Relaxed surfaces of S2Cl3Cu5 (Cm)

Miller indices refer to the conventional cell with roughly a = 12.5 Å, b = 3.8 Å, c = 9.2 Å, beta = 119.5°. A slab's termination, or an adsorbate's site, needn't be the most stable one. Unless it was free, the lattice is the bulk crystal's, which may come from another functional.

A (001) slab (12 Cl, 20 Cu and 8 S atoms), relaxed in r2SCAN with the first 20 atoms held:
40
Lattice="6.488 0 0 2.1177 7.1045 0 0 0 30.4778" pbc="T T F"
Cu 3.082 2.949 11.618
Cu 4.141 6.502 11.618
S 1.108 3.538 12.326
S 2.167 7.09 12.326
Cu 6.486 1.935 13.342
Cu 7.545 5.487 13.342
Cl 4.34 2.574 13.996
Cl 5.399 6.127 13.996
Cu 3.247 0.966 15.239
Cu 4.306 4.518 15.239
Cl 1.05 1.621 15.559
Cl 2.109 5.173 15.559
Cu 1.256 3.494 16.972
Cu 2.315 7.046 16.972
Cl 4.391 0.625 17.207
Cl 5.45 4.177 17.207
Cu 4.362 2.568 18.69
Cu 5.421 6.12 18.69
S 2.257 3.195 18.87
S 3.315 6.748 18.87
Cl 2.946 2.866 7.14
Cl 4.29 6.115 7.425
Cu 3.672 4.273 8.667
Cu 5.706 6.77 8.925
Cu 2.48 1.855 9.005
Cl 6.615 1.906 9.082
Cl 7.573 5.454 9.066
Cu 5.533 0.323 10.401
Cu 6.476 3.818 10.429
S 4.38 4.484 10.734
S 3.377 0.926 10.787
Cu 0.997 1.639 19.681
Cu 2.133 5.161 19.821
S 5.57 2.219 20.52
S 6.63 5.779 20.521
Cu 4.087 0.733 21.139
Cu 5.142 4.286 21.106
Cu 4.241 6.491 21.887
Cl 3.252 4.628 22.27
Cl 2.369 1.455 22.372

A (001) slab (6 Cl, 10 Cu and 4 S atoms), relaxed in r2SCAN with the first 10 atoms held:
20
Lattice="3.7067 0 0 -1.8534 6.2176 0 0 0 29.8236" pbc="T T F"
Cu 1.853 5.025 11.763
S 1.853 2.828 11.943
Cu 0 2.111 12.86
S 0 0.051 13.569
Cu 0 5.663 14.585
Cl 0 3.424 15.239
Cu 1.853 2.836 16.481
Cl 1.853 0.543 16.802
Cu 0 0.206 18.214
Cl 1.853 4.029 18.45
Cl 1.853 5.113 7.172
Cu 0 4.418 8.133
Cl 0 2.21 8.731
Cu 1.853 1.796 10.009
Cl 0 5.627 10.344
Cu 0 3.476 19.974
S 0 1.243 20.139
Cu 1.853 0.258 20.804
Cu 1.853 3.614 21.616
S 0 4.65 21.991

A (10-1) slab (9 Cl, 15 Cu and 6 S atoms), relaxed in r2SCAN with the first 12 atoms held:
30
Lattice="3.7067 0 0 0 11.2919 0 0 0 27.3974" pbc="T T F"
Cu 1.853 4.777 11.331
Cl 1.853 9.33 11.568
Cu 0 8.075 12.299
Cl 0 1.157 12.573
Cu 1.853 11.144 13.005
S 1.853 4.329 13.478
Cu 0 3.176 13.741
S 0 7.423 14.364
Cu 1.853 6.264 14.478
Cl 1.853 10.544 15.227
Cu 0 9.069 15.829
Cl 0 2.33 16.066
Cl 0 4.999 7.1
Cu 1.853 4.276 8.203
Cl 1.853 8.123 8.177
Cu 0 6.822 8.471
S 0 0.019 8.784
Cu 1.853 10.225 9.113
Cu 0 1.842 9.934
S 1.853 3.039 9.951
Cl 0 6.242 10.772
Cu 1.853 1.092 16.971
Cl 1.853 5.387 17.056
Cu 0 4.01 17.621
Cu 1.853 7.557 17.634
S 0 8.634 18.017
Cu 0 10.731 18.561
S 1.853 0.431 19.068
Cu 1.853 2.589 19.262
Cl 0 3.734 19.881

A (20-3) slab (12 Cl, 20 Cu and 8 S atoms), relaxed in r2SCAN with the first 12 atoms held:
40
Lattice="3.7067 0 0 -1.8534 16.2207 0 0 0 27.3277" pbc="T T F"
Cu 1.853 5.251 11.236
Cu 0 8.688 11.251
Cl 0 15.063 13.333
Cl 0 2.118 13.433
S 1.853 5.417 13.423
S 0 8.635 13.417
Cl 1.853 11.873 13.38
Cu 1.853 7.553 13.848
Cu 0 4.382 13.995
Cu 1.853 0.984 14.21
Cu 0 10.623 14.368
Cu 1.853 14.06 14.382
Cl 1.853 1.212 7.059
Cl 0 4.375 7.242
Cl 1.853 7.681 7.289
Cu 0 6.597 7.77
Cu 1.853 3.377 8.177
Cu 0 0.743 8.252
S 0 0.011 10.276
Cl 0 6.473 10.314
Cl 1.853 9.669 10.313
Cl 0 12.928 10.302
S 1.853 3.23 10.361
Cu 0 15.144 10.703
Cu 0 2.153 10.862
Cu 1.853 11.809 11.021
Cu 0 8.069 15.623
Cl 1.853 1.246 16.421
Cl 0 4.335 16.46
Cu 1.853 9.843 16.626
S 0 11.006 16.595
S 1.853 14.231 16.581
Cu 0 13.158 16.796
Cl 1.853 7.592 16.957
Cu 0 0.164 17.357
Cu 1.853 3.607 17.617
Cu 0 15.186 18.643
Cu 0 1.914 19.614
S 1.853 15.94 19.611
S 1.853 3.041 19.694
